Relaxed surfaces of WGe2 (I4/mmm)

Miller indices refer to the conventional cell with roughly a = 3.3 Å, c = 8.2 Å. A slab's termination, or an adsorbate's site, needn't be the most stable one. Unless it was free, the lattice is the bulk crystal's, which may come from another functional.

A (001) slab with N added as an adsorbate (24 Ge, 1 N and 12 W atoms), relaxed in r2SCAN with the first 20 atoms held:
37
Lattice="6.6466 0 0 0 6.6466 0 0 0 25.5738" pbc="T T F"
Ge 0 0 6.081
Ge 3.323 0 6.081
Ge 0 3.323 6.081
Ge 3.323 3.323 6.081
W 1.662 1.662 7.485
W 4.985 1.662 7.485
W 1.662 4.985 7.485
W 4.985 4.985 7.485
Ge 0 0 8.746
Ge 3.323 0 8.746
Ge 0 3.323 8.746
Ge 3.323 3.323 8.746
Ge 1.662 1.662 10.198
Ge 4.985 1.662 10.198
Ge 1.662 4.985 10.198
Ge 4.985 4.985 10.198
W 0 0 11.537
W 3.323 0 11.537
W 0 3.323 11.537
W 3.323 3.323 11.537
Ge 1.649 1.662 12.875
Ge 4.999 1.662 12.876
Ge 1.664 4.985 12.883
Ge 4.983 4.985 12.883
Ge 3.324 0.001 14.341
Ge 3.324 3.322 14.341
Ge 0.001 3.384 14.356
Ge 0.001 6.586 14.356
W 1.613 1.662 15.551
W 5.037 1.662 15.551
W 1.679 4.985 15.631
W 4.969 4.985 15.632
N 0.002 1.662 16.848
Ge 3.325 0.02 16.993
Ge 3.325 3.303 16.993
Ge 0.002 3.558 17.388
Ge 0.002 6.412 17.388

A (001) slab (24 Ge and 12 W atoms), relaxed in r2SCAN with the first 20 atoms held:
36
Lattice="6.6466 0 0 0 6.6466 0 0 0 25.5738" pbc="T T F"
Ge 0 0 6.081
Ge 3.323 0 6.081
Ge 0 3.323 6.081
Ge 3.323 3.323 6.081
W 1.662 1.662 7.485
W 4.985 1.662 7.485
W 1.662 4.985 7.485
W 4.985 4.985 7.485
Ge 0 0 8.746
Ge 3.323 0 8.746
Ge 0 3.323 8.746
Ge 3.323 3.323 8.746
Ge 1.662 1.662 10.198
Ge 4.985 1.662 10.198
Ge 1.662 4.985 10.198
Ge 4.985 4.985 10.198
W 0 0 11.537
W 3.323 0 11.537
W 0 3.323 11.537
W 3.323 3.323 11.537
Ge 1.665 1.662 12.875
Ge 4.987 1.662 12.874
Ge 1.664 4.985 12.874
Ge 4.988 4.985 12.874
Ge 0.008 0 14.324
Ge 3.331 0 14.326
Ge 0.008 3.323 14.324
Ge 3.331 3.324 14.326
W 1.671 1.662 15.588
W 4.995 1.662 15.588
W 1.671 4.985 15.588
W 4.995 4.985 15.587
Ge 0.01 0.001 16.979
Ge 0.01 3.322 16.979
Ge 3.333 3.325 16.979
Ge 3.333 6.645 16.979
